Relaxed structures from a DFT study of a regular In-O bond near the interface of amorphous Al2O3 on bixbyite In2O3(001)

They can include metastable forms and reference structures, such as a clean host or a free molecule. Learned potentials proposed many of the starting structures, and made any amorphous part.

A reaction's end (Al44H2In48O138), relaxed in r2SCAN:
232
Lattice="10.1571 0 0 0 10.1571 0 0 0 26.5713" pbc="T T T"
O 6.551 4.011 0.125
O 1.949 4.525 0.19
O 3.867 9.415 0.327
In 2.647 7.717 0.913
In 0.089 4.942 1.022
In 7.876 2.667 1.137
In 7.588 7.714 1.134
In 0.204 9.791 1.064
In 5.265 0.532 1.249
In 2.708 2.799 1.177
In 5.3 5.393 1.181
O 9.31 1.21 2.094
O 1.185 6.408 2.123
O 6.304 9.069 2.126
O 4.199 4.003 2.219
O 3.989 6.761 2.296
O 1.717 9.129 2.402
O 3.649 1.322 2.526
O 8.76 4.12 2.474
O 6.761 6.292 2.497
O 9.065 8.623 2.459
O 6.497 1.707 2.625
O 1.379 3.611 2.642
In 7.826 0.096 3.316
In 2.652 5.221 3.292
In 0.485 7.737 3.638
In 5.51 7.721 3.641
In 4.915 2.659 3.746
In 9.989 2.66 3.662
In 2.664 0.135 3.966
In 7.794 5.207 4.034
O 4.011 8.703 4.736
O 1.358 1.694 4.821
O 6.449 3.66 4.818
O 9.112 6.788 4.791
O 6.795 9.165 4.84
O 8.752 1.252 4.859
O 3.662 4.128 4.896
O 1.74 6.337 4.869
O 9.221 4.016 5.249
O 6.328 6.421 5.223
O 1.26 9.095 5.198
O 4.104 1.316 5.263
In 0.168 0.487 6.208
In 2.7 2.694 6.211
In 7.793 2.683 6.215
In 5.234 4.883 6.224
In 0.171 5.569 6.21
In 2.686 7.764 6.199
In 7.768 7.763 6.192
In 5.244 9.952 6.184
O 6.353 1.35 7.166
O 1.288 4.041 7.209
O 4.118 6.429 7.188
O 9.201 9.108 7.16
O 8.754 6.354 7.544
O 3.662 9.195 7.525
O 1.738 1.273 7.572
O 9.137 1.722 7.636
O 6.823 4.118 7.556
O 1.362 6.805 7.641
O 6.432 8.742 7.609
O 4.045 3.653 7.662
In 7.775 0.156 8.384
In 2.71 5.236 8.427
In 4.891 7.784 8.731
In 9.978 7.784 8.742
In 0.527 2.695 8.755
In 5.603 2.702 8.761
In 2.718 0.172 9.086
In 7.799 5.244 9.085
O 6.453 6.827 9.82
O 6.831 1.286 9.925
O 4.05 1.749 9.923
O 9.159 3.677 9.861
O 1.364 8.764 9.868
O 8.757 9.214 9.92
O 1.757 4.123 9.998
O 3.671 6.37 9.965
O 1.293 1.371 10.35
O 6.391 4.063 10.316
O 9.238 6.435 10.323
O 4.128 9.153 10.289
In 5.235 0.529 11.306
In 2.716 2.685 11.349
In 7.844 2.715 11.256
In 0.197 4.895 11.306
In 5.294 5.627 11.277
In 2.716 7.836 11.277
In 7.772 7.79 11.265
In 0.16 9.996 11.283
O 4.163 4.068 12.244
O 6.337 9.141 12.206
O 1.295 6.446 12.331
O 9.244 1.384 12.358
O 6.496 1.81 12.61
O 8.821 4.124 12.638
O 6.848 6.362 12.593
O 9.142 8.771 12.626
O 4.078 6.928 12.668
O 1.719 9.205 12.652
O 3.697 1.293 12.797
O 1.439 3.679 12.812
In 7.745 0.145 13.404
In 2.808 5.355 13.435
In 5.034 2.808 13.773
In 0.451 7.754 13.801
In 10.007 2.738 13.934
In 5.561 7.803 13.903
H 2.674 2.827 14.233
In 7.964 5.339 14.153
In 2.569 0.088 14.275
H 3.075 2.74 14.853
O 4.226 4.73 14.919
O 8.986 7.013 14.867
O 6.997 9.036 14.863
O 6.744 3.642 15.004
O 4.185 9.105 14.991
O 1.046 1.399 15.108
O 8.663 1.179 15.182
O 5.742 1.373 15.209
O 2.073 6.305 15.243
O 6.357 6.341 15.294
O 9.397 4.176 15.371
O 1.141 8.922 15.452
Al 7.245 2.071 15.774
Al 7.929 8.022 15.905
Al 4.758 0.226 16.079
Al 10.115 0.178 16.106
Al 5.864 4.82 16.069
Al 3.124 5.035 16.336
O 3.298 1.163 16.377
O 1.698 3.921 16.425
Al 0.118 4.806 16.749
Al 1.69 7.392 16.658
Al 1.884 2.112 16.821
O 9.102 9.04 16.872
O 4.615 4.089 17.171
O 0.182 6.526 17.248
O 7.385 4.907 17.319
O 7.021 7.69 17.385
O 7.325 2.117 17.539
O 5.647 10.018 17.516
O 0.559 1.111 17.558
O 3.044 6.312 17.59
O 1.393 8.585 18.007
O 9.775 3.988 18.347
Al 9.791 8.12 18.321
Al 7.974 3.564 18.365
Al 7.389 6.312 18.36
O 2.382 2.822 18.542
Al 5.842 8.474 18.483
Al 4.118 3.236 18.61
Al 6.522 0.898 18.707
O 4.161 8.268 18.953
O 5.88 6.505 19.224
Al 0.678 0.704 19.296
Al 3.808 6.45 19.308
Al 2.541 8.769 19.307
O 4.98 1.837 19.387
O 8.72 6.947 19.403
Al 1.05 3.596 19.486
O 6.778 9.454 19.595
O 9.675 9.509 19.617
O 6.89 3.944 19.691
O 4.164 4.596 19.72
O 2.378 0.289 19.794
O 7.681 1.466 20.037
O 2.183 7.254 20.116
O 0.231 2.182 20.208
O 1.778 4.721 20.637
Al 5.874 5.292 20.605
Al 8.178 9.872 20.669
Al 3.914 1.011 20.777
Al 6.475 2.581 20.908
O 4.368 6.366 21.205
Al 8.476 6.824 21.217
Al 1.536 6.317 21.45
O 3.069 2.432 21.532
Al 3.597 4.221 21.495
Al 9.281 2.29 21.641
O 5.533 1.221 21.735
O 7.231 5.724 21.685
O 5.416 3.934 21.777
O 7.83 8.403 21.791
O 3.714 9.493 21.771
O 9.976 6.179 21.94
O 9.123 0.55 22.039
O 7.76 2.998 22.082
Al 3.983 7.735 22.225
O 0.192 3.396 22.581
O 2.337 7.311 22.749
O 1.451 0.938 22.946
Al 1.875 2.807 22.922
Al 6.887 4.233 23.079
O 2.781 4.474 23.071
Al 2.905 10.149 23.19
Al 10.127 0.051 23.403
Al 9.924 4.987 23.36
Al 6.908 8.304 23.353
Al 5.699 1.183 23.48
O 5.189 7.764 23.531
O 0.089 8.541 23.93
O 6.871 10.023 23.992
O 4.075 0.911 24.119
O 8.398 4.692 24.122
O 6.085 5.396 24.147
O 6.144 2.729 24.158
O 7.929 7.374 24.421
O 0.857 5.843 24.491
Al 1.728 7.639 24.48
O 2.494 9.289 24.617
O 1.687 3.004 24.694
O 9.466 1.015 24.792
Al 4.834 6.37 24.906
Al 2.405 4.782 25.025
Al 7.47 5.788 25.246
O 3.125 6.771 25.346
Al 7.898 0.332 25.389
Al 9.431 7.759 25.383
Al 0.449 2.178 25.61
Al 5.317 3.224 25.629
O 4.199 4.598 25.554
Al 3.208 0.418 25.742
O 6.04 6.744 26.279
O 0.868 8.033 26.297
O 8.595 9.126 26.31
O 4.226 1.957 26.432
O 6.916 1.169 26.518
O 8.789 6.319 26.514
O 1.575 1.086 26.554
O 9.578 3.183 26.561

A reaction's end (Al44H2In48O138), relaxed in r2SCAN:
232
Lattice="10.1571 0 0 0 10.1571 0 0 0 26.5713" pbc="T T T"
O 6.545 4.018 0.113
O 1.943 4.517 0.185
O 3.864 9.422 0.313
In 2.648 7.72 0.908
In 0.085 4.943 1.016
In 7.871 2.671 1.131
In 7.586 7.717 1.132
In 0.203 9.793 1.059
In 5.264 0.531 1.24
In 2.705 2.796 1.175
In 5.3 5.396 1.181
O 9.307 1.21 2.086
O 1.188 6.406 2.112
O 6.301 9.068 2.123
O 4.201 3.999 2.211
O 3.989 6.759 2.293
O 1.717 9.126 2.394
O 3.65 1.317 2.518
O 8.761 4.117 2.468
O 6.765 6.288 2.492
O 9.067 8.621 2.454
O 6.498 1.703 2.616
O 1.379 3.607 2.639
In 7.825 0.091 3.312
In 2.656 5.213 3.287
In 0.488 7.729 3.631
In 5.518 7.711 3.641
In 9.994 2.649 3.658
In 4.917 2.651 3.74
In 2.672 0.122 3.961
In 7.797 5.194 4.03
O 4.017 8.691 4.729
O 1.365 1.677 4.814
O 6.458 3.639 4.813
O 9.12 6.774 4.785
O 6.804 9.15 4.837
O 8.76 1.236 4.855
O 3.667 4.111 4.887
O 1.742 6.325 4.859
O 9.225 4.001 5.243
O 6.34 6.404 5.218
O 1.267 9.08 5.191
O 4.117 1.299 5.256
In 0.178 0.467 6.206
In 2.709 2.671 6.204
In 7.804 2.662 6.214
In 5.247 4.859 6.218
In 0.179 5.55 6.203
In 2.693 7.747 6.191
In 7.78 7.744 6.19
In 5.254 9.934 6.183
O 6.37 1.321 7.172
O 1.293 4.015 7.196
O 4.126 6.406 7.159
O 9.215 9.085 7.162
O 8.766 6.33 7.543
O 3.676 9.172 7.518
O 1.753 1.246 7.567
O 9.149 1.696 7.635
O 6.834 4.091 7.551
O 1.369 6.784 7.631
O 6.447 8.716 7.606
O 4.06 3.623 7.651
In 7.795 0.124 8.392
In 2.717 5.203 8.403
In 4.909 7.747 8.713
In 9.99 7.756 8.745
In 0.545 2.661 8.757
In 5.614 2.661 8.758
In 2.742 0.146 9.087
In 7.824 5.207 9.081
O 6.474 6.792 9.822
O 6.845 1.234 9.941
O 4.076 1.708 9.921
O 9.176 3.642 9.864
O 3.681 6.342 9.911
O 1.381 8.738 9.868
O 8.776 9.177 9.935
O 1.782 4.077 9.978
O 6.416 4.012 10.299
O 9.255 6.401 10.329
O 4.158 9.105 10.276
O 1.315 1.334 10.35
In 5.283 5.565 11.219
In 5.26 0.452 11.309
In 7.851 2.674 11.261
In 0.241 4.862 11.292
In 7.799 7.747 11.281
In 2.723 7.793 11.26
In 0.201 9.958 11.304
In 2.741 2.645 11.357
O 4.179 4.053 12.222
O 9.268 1.355 12.343
O 1.343 6.395 12.308
O 6.369 9.072 12.278
O 6.498 1.759 12.635
O 8.862 4.076 12.626
O 6.845 6.28 12.585
O 4.074 6.852 12.584
O 3.694 1.165 12.734
O 9.169 8.748 12.654
O 1.768 9.17 12.69
O 1.464 3.655 12.797
In 7.793 0.113 13.4
In 2.846 5.277 13.471
In 4.958 2.676 13.78
In 0.561 7.719 13.812
In 10.069 2.71 13.907
In 5.545 7.569 13.859
In 8.028 5.287 14.117
In 2.676 0.08 14.333
H 3.499 3.119 14.668
O 9.051 6.997 14.783
O 4.293 9.005 14.909
O 6.652 3.7 14.977
O 6.948 9.032 14.979
O 8.679 1.184 15.145
O 1.105 1.426 15.105
O 4.336 5.441 15.062
O 1.906 6.35 15.207
O 5.833 1.326 15.276
O 6.635 6.434 15.346
O 9.332 4.076 15.41
O 1.201 8.972 15.479
Al 7.302 2.182 15.743
Al 5.553 9.854 15.772
Al 7.937 7.861 15.893
Al 5.851 4.938 16.045
Al 10.134 0.174 16.087
H 4.13 1.696 16.265
Al 3.118 5.141 16.332
O 3.292 1.235 16.405
O 1.684 4 16.366
Al 0.084 4.834 16.722
Al 1.612 7.424 16.666
Al 1.829 2.212 16.764
O 9.102 9.02 16.802
O 4.558 4.076 17.079
O 0.091 6.552 17.239
O 7.352 4.921 17.336
O 0.558 1.142 17.525
O 7.327 2.135 17.515
O 7.081 7.704 17.457
O 5.694 9.937 17.491
O 2.941 6.35 17.619
O 1.333 8.6 18.034
O 9.759 4.014 18.332
Al 9.725 8.156 18.318
Al 7.959 3.567 18.366
Al 7.411 6.301 18.413
O 2.346 2.885 18.501
Al 4.09 3.271 18.57
Al 5.843 8.434 18.56
Al 6.49 0.902 18.673
O 4.133 8.264 18.969
Al 0.651 0.734 19.266
O 4.945 1.852 19.333
Al 3.717 6.466 19.331
O 5.898 6.554 19.262
Al 2.514 8.795 19.303
O 8.732 6.959 19.448
Al 1.028 3.632 19.473
O 9.612 9.563 19.584
O 6.88 3.983 19.689
O 4.154 4.628 19.679
O 6.708 9.493 19.654
O 2.351 0.318 19.778
O 7.653 1.5 20.003
O 2.146 7.294 20.142
O 0.212 2.212 20.19
O 1.77 4.757 20.621
Al 5.854 5.321 20.609
Al 8.143 9.907 20.67
Al 3.894 1.035 20.75
Al 6.463 2.608 20.89
O 4.321 6.362 21.208
Al 8.467 6.843 21.248
O 3.049 2.458 21.504
Al 3.578 4.249 21.478
Al 1.515 6.337 21.47
Al 9.272 2.316 21.631
O 5.511 1.253 21.71
O 7.21 5.745 21.699
O 5.394 3.954 21.758
O 7.824 8.426 21.8
O 3.697 9.508 21.756
O 9.104 0.577 22.028
O 9.962 6.187 21.965
O 7.746 3.019 22.066
Al 3.962 7.752 22.222
O 0.183 3.412 22.573
O 2.323 7.327 22.763
O 1.436 0.95 22.925
Al 1.865 2.82 22.907
Al 6.875 4.251 23.072
O 2.761 4.489 23.058
Al 2.889 0.007 23.177
Al 10.111 0.066 23.389
Al 9.916 4.992 23.374
Al 6.892 8.319 23.353
Al 5.683 1.201 23.458
O 5.174 7.776 23.521
O 0.076 8.557 23.923
O 6.854 10.042 23.981
O 4.061 0.929 24.1
O 6.131 2.744 24.142
O 8.384 4.699 24.122
O 6.073 5.409 24.144
O 7.914 7.386 24.417
O 0.852 5.848 24.5
Al 1.719 7.657 24.491
O 2.483 9.307 24.609
O 1.677 3.008 24.68
O 9.455 1.027 24.782
Al 4.821 6.378 24.905
Al 2.393 4.783 25.02
Al 7.458 5.797 25.245
Al 7.887 0.343 25.379
O 3.118 6.789 25.356
Al 9.417 7.773 25.377
O 4.187 4.604 25.538
Al 0.443 2.184 25.604
Al 5.309 3.233 25.619
Al 3.205 0.429 25.732
O 6.03 6.75 26.277
O 0.859 8.043 26.288
O 8.583 9.138 26.304
O 4.221 1.962 26.421
O 1.57 1.093 26.547
O 6.906 1.181 26.507
O 8.782 6.328 26.507
O 9.569 3.188 26.552

A reaction's end (Al44H2In48O138), relaxed in r2SCAN:
232
Lattice="10.1571 0 0 0 10.1571 0 0 0 26.5713" pbc="T T T"
O 6.551 4.013 0.129
O 1.948 4.527 0.196
O 3.866 9.417 0.332
In 2.646 7.719 0.919
In 0.088 4.944 1.027
In 7.875 2.669 1.142
In 7.587 7.716 1.139
In 0.203 9.793 1.069
In 2.707 2.801 1.182
In 5.299 5.395 1.186
In 5.264 0.534 1.254
O 9.309 1.212 2.099
O 1.184 6.41 2.128
O 6.303 9.071 2.131
O 4.198 4.005 2.224
O 3.988 6.763 2.301
O 1.716 9.13 2.408
O 3.648 1.324 2.531
O 8.759 4.122 2.479
O 6.759 6.294 2.502
O 9.064 8.625 2.465
O 6.496 1.71 2.63
O 1.378 3.613 2.647
In 7.825 0.098 3.321
In 2.652 5.223 3.297
In 0.484 7.739 3.643
In 5.509 7.723 3.646
In 9.988 2.662 3.667
In 4.914 2.662 3.751
In 2.663 0.137 3.971
In 7.793 5.209 4.038
O 4.01 8.705 4.74
O 1.357 1.696 4.826
O 6.448 3.662 4.823
O 9.111 6.79 4.796
O 6.795 9.167 4.845
O 8.751 1.254 4.864
O 3.661 4.13 4.901
O 1.739 6.339 4.874
O 6.328 6.423 5.228
O 1.259 9.097 5.204
O 4.103 1.318 5.268
O 9.22 4.018 5.255
In 0.167 0.489 6.213
In 2.699 2.696 6.216
In 7.793 2.685 6.22
In 5.234 4.885 6.23
In 0.17 5.571 6.216
In 2.686 7.766 6.204
In 7.767 7.765 6.197
In 5.244 9.954 6.189
O 6.352 1.352 7.172
O 1.287 4.043 7.215
O 4.117 6.431 7.193
O 9.2 9.11 7.165
O 8.753 6.356 7.55
O 3.662 9.197 7.53
O 1.737 1.275 7.577
O 9.137 1.724 7.641
O 6.822 4.12 7.561
O 1.361 6.807 7.646
O 6.432 8.743 7.614
O 4.044 3.655 7.667
In 7.774 0.158 8.389
In 2.709 5.238 8.432
In 4.891 7.786 8.736
In 9.977 7.785 8.747
In 0.526 2.696 8.76
In 5.602 2.704 8.766
In 2.717 0.174 9.091
In 7.799 5.246 9.089
O 6.453 6.829 9.825
O 6.83 1.288 9.931
O 4.049 1.751 9.928
O 9.159 3.679 9.866
O 1.363 8.765 9.873
O 8.757 9.216 9.925
O 1.756 4.125 10.004
O 3.671 6.372 9.97
O 6.39 4.064 10.321
O 9.237 6.437 10.328
O 4.127 9.155 10.294
O 1.292 1.372 10.355
In 5.234 0.53 11.311
In 7.844 2.716 11.261
In 0.197 4.896 11.311
In 5.294 5.629 11.282
In 2.715 7.837 11.282
In 7.772 7.792 11.27
In 0.159 9.998 11.288
In 2.715 2.687 11.355
O 4.163 4.07 12.249
O 6.337 9.142 12.211
O 1.295 6.447 12.336
O 9.244 1.385 12.363
O 6.496 1.812 12.615
O 8.821 4.126 12.643
O 6.848 6.363 12.598
O 9.142 8.773 12.631
O 4.077 6.93 12.673
O 1.718 9.206 12.658
O 3.697 1.294 12.801
O 1.439 3.68 12.818
In 7.745 0.146 13.409
In 2.808 5.357 13.44
In 5.033 2.811 13.777
In 0.451 7.755 13.806
In 10.007 2.74 13.94
In 5.56 7.804 13.908
H 2.675 2.835 14.24
In 7.963 5.34 14.158
In 2.567 0.09 14.28
H 3.076 2.723 14.857
O 4.226 4.732 14.924
O 8.985 7.015 14.872
O 6.996 9.037 14.868
O 6.743 3.643 15.009
O 4.184 9.107 14.995
O 1.045 1.4 15.114
O 8.662 1.181 15.187
O 5.74 1.375 15.214
O 2.072 6.307 15.248
O 6.357 6.343 15.299
O 9.396 4.178 15.376
O 1.14 8.924 15.457
Al 7.243 2.073 15.779
Al 7.927 8.024 15.91
Al 4.758 0.227 16.084
Al 10.114 0.179 16.111
Al 5.862 4.821 16.072
Al 3.123 5.036 16.341
O 3.296 1.163 16.383
O 1.697 3.922 16.429
Al 1.689 7.393 16.663
Al 1.882 2.114 16.826
Al 0.117 4.807 16.754
O 9.101 9.041 16.877
O 4.614 4.09 17.175
O 7.384 4.909 17.324
O 0.181 6.527 17.253
O 7.02 7.692 17.39
O 7.324 2.119 17.544
O 5.646 10.02 17.521
O 0.558 1.112 17.563
O 3.043 6.313 17.595
O 1.392 8.586 18.012
Al 9.79 8.121 18.326
Al 7.973 3.566 18.37
O 9.774 3.989 18.352
Al 7.387 6.313 18.365
O 2.381 2.823 18.547
Al 5.84 8.476 18.488
Al 4.117 3.237 18.616
Al 6.521 0.899 18.713
O 4.16 8.269 18.958
O 5.879 6.506 19.229
Al 0.676 0.706 19.301
Al 3.807 6.451 19.313
Al 2.54 8.771 19.312
O 4.978 1.839 19.392
O 8.719 6.948 19.408
Al 1.049 3.597 19.492
O 6.777 9.455 19.6
O 9.674 9.511 19.623
O 6.889 3.946 19.696
O 4.163 4.597 19.725
O 2.377 0.291 19.8
O 7.679 1.467 20.043
O 2.182 7.256 20.121
O 0.231 2.183 20.213
O 1.776 4.723 20.643
Al 5.873 5.293 20.61
Al 8.177 9.874 20.674
Al 3.913 1.012 20.783
Al 6.474 2.582 20.913
O 4.367 6.367 21.211
Al 8.475 6.826 21.223
O 3.068 2.433 21.537
Al 3.596 4.222 21.5
Al 1.535 6.319 21.455
Al 9.28 2.292 21.647
O 5.532 1.223 21.74
O 7.23 5.726 21.69
O 5.415 3.936 21.782
O 7.829 8.404 21.796
O 3.713 9.494 21.776
O 9.974 6.18 21.945
O 9.122 0.551 22.045
O 7.759 3 22.087
Al 3.982 7.737 22.23
O 0.191 3.397 22.587
O 2.336 7.313 22.755
Al 1.874 2.809 22.927
O 1.45 0.94 22.951
Al 6.886 4.235 23.084
O 2.78 4.476 23.076
Al 2.904 10.151 23.196
Al 10.126 0.053 23.408
Al 9.923 4.989 23.366
Al 6.907 8.305 23.358
Al 5.698 1.184 23.485
O 5.188 7.766 23.536
O 0.088 8.543 23.935
O 6.87 10.025 23.998
O 4.074 0.912 24.124
O 8.396 4.694 24.127
O 6.143 2.731 24.163
O 6.084 5.398 24.153
O 7.928 7.375 24.426
O 0.856 5.845 24.497
Al 1.727 7.641 24.486
O 2.493 9.29 24.622
O 1.687 3.006 24.699
O 9.465 1.017 24.797
Al 4.833 6.372 24.911
Al 2.405 4.784 25.03
Al 7.469 5.789 25.251
Al 7.897 0.333 25.395
O 3.124 6.772 25.351
Al 9.43 7.76 25.388
Al 0.448 2.18 25.615
Al 5.317 3.226 25.634
O 4.199 4.599 25.56
Al 3.208 0.42 25.747
O 6.039 6.746 26.284
O 0.867 8.034 26.302
O 8.594 9.127 26.315
O 4.225 1.959 26.437
O 6.915 1.171 26.523
O 8.788 6.321 26.519
O 1.574 1.087 26.559
O 9.577 3.184 26.566

A reaction's end (Al44H2In48O138), relaxed in r2SCAN:
232
Lattice="10.1571 0 0 0 10.1571 0 0 0 26.5713" pbc="T T T"
O 1.554 1.081 -0.001
O 6.541 4.018 0.124
O 1.928 4.515 0.192
O 3.852 9.416 0.325
In 2.639 7.711 0.91
In 0.072 4.946 1.012
In 7.861 2.669 1.14
In 7.572 7.709 1.137
In 0.193 9.78 1.066
In 5.254 0.525 1.248
In 2.696 2.794 1.178
In 5.28 5.392 1.177
O 9.302 1.202 2.093
O 1.179 6.398 2.122
O 6.293 9.064 2.133
O 4.195 3.993 2.22
O 3.98 6.755 2.301
O 1.712 9.119 2.403
O 3.648 1.315 2.528
O 8.762 4.112 2.476
O 6.754 6.279 2.498
O 9.059 8.611 2.464
O 6.496 1.698 2.629
O 1.38 3.6 2.65
In 7.824 0.087 3.316
In 2.653 5.208 3.29
In 0.489 7.725 3.636
In 5.516 7.702 3.643
In 4.918 2.65 3.744
In 9.997 2.64 3.657
In 2.676 0.116 3.963
In 7.802 5.192 4.031
O 4.024 8.688 4.734
O 1.372 1.675 4.821
O 6.465 3.637 4.82
O 9.128 6.766 4.793
O 6.812 9.143 4.843
O 8.768 1.229 4.862
O 3.672 4.112 4.896
O 1.749 6.321 4.868
O 9.237 3.997 5.247
O 6.349 6.403 5.226
O 1.276 9.074 5.2
O 4.124 1.296 5.262
In 0.192 0.467 6.207
In 2.722 2.668 6.207
In 7.82 2.661 6.213
In 5.259 4.856 6.218
In 0.193 5.542 6.207
In 2.705 7.743 6.194
In 7.793 7.741 6.189
In 5.267 9.932 6.181
O 6.39 1.32 7.165
O 1.308 4.01 7.213
O 4.142 6.403 7.168
O 9.233 9.081 7.166
O 3.695 9.165 7.519
O 1.772 1.242 7.571
O 9.171 1.7 7.642
O 6.858 4.095 7.558
O 8.784 6.331 7.55
O 1.389 6.774 7.64
O 6.468 8.716 7.609
O 4.08 3.623 7.654
In 7.82 0.121 8.38
In 2.738 5.196 8.407
In 4.935 7.739 8.709
In 10.01 7.75 8.743
In 0.574 2.651 8.766
In 5.649 2.668 8.751
In 2.769 0.146 9.082
In 7.844 5.214 9.089
O 6.497 6.798 9.832
O 6.895 1.244 9.92
O 4.112 1.709 9.896
O 9.216 3.648 9.881
O 3.711 6.322 9.925
O 1.403 8.736 9.858
O 8.8 9.177 9.938
O 1.815 4.072 10.002
O 6.455 4.016 10.313
O 9.279 6.397 10.341
O 4.189 9.099 10.267
O 1.349 1.33 10.36
In 5.312 5.561 11.234
In 2.747 7.784 11.232
In 5.312 0.455 11.269
In 7.914 2.674 11.258
In 0.267 4.852 11.309
In 7.83 7.758 11.284
In 0.212 9.95 11.297
In 2.796 2.645 11.356
O 4.226 4.042 12.271
O 1.366 6.389 12.293
O 6.414 9.099 12.282
O 9.332 1.357 12.365
O 6.549 1.768 12.569
O 6.869 6.293 12.576
O 4.107 6.896 12.594
O 3.746 1.154 12.672
O 8.94 4.056 12.697
O 9.187 8.743 12.682
O 1.77 9.135 12.655
O 1.528 3.639 12.841
In 7.826 0.16 13.45
In 2.867 5.311 13.452
In 5.075 2.647 13.791
In 0.553 7.686 13.82
In 5.592 7.653 13.828
In 0.038 2.654 13.962
In 7.98 5.263 14.101
In 2.7 0.045 14.203
H 3.669 2.764 14.817
O 9.063 6.89 14.814
O 4.383 9.194 14.892
O 6.654 3.757 14.963
O 4.278 5.323 15.014
O 7.022 8.994 14.965
O 8.912 1.145 15.148
O 6.226 1.331 15.168
O 1.383 1.435 15.209
O 1.913 6.392 15.179
O 6.574 6.457 15.334
O 1.221 8.968 15.45
O 9.189 3.798 15.579
Al 7.615 2.351 15.748
Al 5.715 9.952 15.752
Al 7.96 7.817 15.913
Al 5.821 4.964 16.05
Al 0.064 0.131 16.132
H 4.056 2.066 16.21
Al 3.093 5.165 16.343
O 1.625 4.038 16.368
Al 1.575 7.4 16.677
Al 10.149 4.776 16.796
O 9.127 8.986 16.803
Al 1.836 2.283 16.9
O 3.58 1.831 17.021
O 4.568 4.261 17.149
O 0.06 6.513 17.24
O 7.374 4.942 17.338
O 7.381 2.157 17.514
O 7.068 7.708 17.458
O 5.707 9.978 17.47
O 0.576 1.141 17.561
O 2.899 6.389 17.604
O 1.303 8.598 18.023
Al 7.926 3.584 18.411
O 9.705 4.04 18.427
Al 7.376 6.308 18.431
Al 9.703 8.162 18.352
Al 4.012 3.175 18.464
Al 5.817 8.46 18.538
O 2.209 2.991 18.612
Al 6.49 0.929 18.671
O 4.111 8.273 18.948
O 5.848 6.547 19.247
Al 0.633 0.762 19.316
Al 3.712 6.442 19.312
Al 2.494 8.797 19.293
O 4.971 1.878 19.406
O 8.7 6.971 19.464
Al 0.943 3.679 19.595
O 6.694 9.498 19.637
O 9.598 9.575 19.605
O 6.845 3.997 19.705
O 4.1 4.581 19.668
O 2.34 0.324 19.776
O 7.63 1.505 20.018
O 2.113 7.303 20.135
O 0.161 2.213 20.252
Al 5.799 5.299 20.596
O 1.728 4.782 20.723
Al 8.108 9.916 20.682
Al 3.887 1.036 20.775
Al 6.398 2.598 20.885
O 4.287 6.359 21.194
Al 8.415 6.847 21.264
O 3.014 2.44 21.528
Al 3.533 4.236 21.472
Al 1.469 6.386 21.479
O 5.493 1.23 21.746
Al 9.222 2.308 21.683
O 7.154 5.749 21.697
O 5.353 3.947 21.769
O 7.778 8.432 21.808
O 3.669 9.501 21.764
O 9.916 6.206 21.98
O 9.059 0.568 22.062
O 7.696 3.021 22.07
Al 3.942 7.744 22.217
O 0.154 3.403 22.612
O 2.303 7.329 22.774
O 1.408 0.935 22.942
Al 1.849 2.807 22.935
Al 6.83 4.256 23.064
O 2.781 4.449 23.107
Al 2.866 10.152 23.19
Al 10.087 0.054 23.406
Al 9.889 4.995 23.382
Al 6.86 8.321 23.366
Al 5.66 1.197 23.485
O 5.145 7.77 23.527
O 0.055 8.544 23.936
O 6.826 10.034 24.012
O 4.036 0.917 24.119
O 8.352 4.703 24.119
O 6.106 2.743 24.16
O 6.04 5.405 24.156
O 7.888 7.384 24.425
O 0.839 5.837 24.504
Al 1.699 7.649 24.505
O 2.457 9.301 24.626
O 1.666 2.982 24.709
O 9.437 1.013 24.804
Al 4.8 6.385 24.915
Al 2.386 4.761 25.021
Al 7.433 5.79 25.248
Al 7.868 0.333 25.398
O 3.101 6.79 25.37
Al 9.394 7.764 25.384
Al 0.425 2.168 25.622
Al 5.296 3.235 25.635
O 4.178 4.611 25.589
Al 3.187 0.422 25.743
O 6.015 6.755 26.285
O 0.838 8.03 26.302
O 8.565 9.127 26.319
O 4.21 1.958 26.434
O 6.895 1.177 26.528
O 8.764 6.319 26.51
O 9.555 3.184 26.561
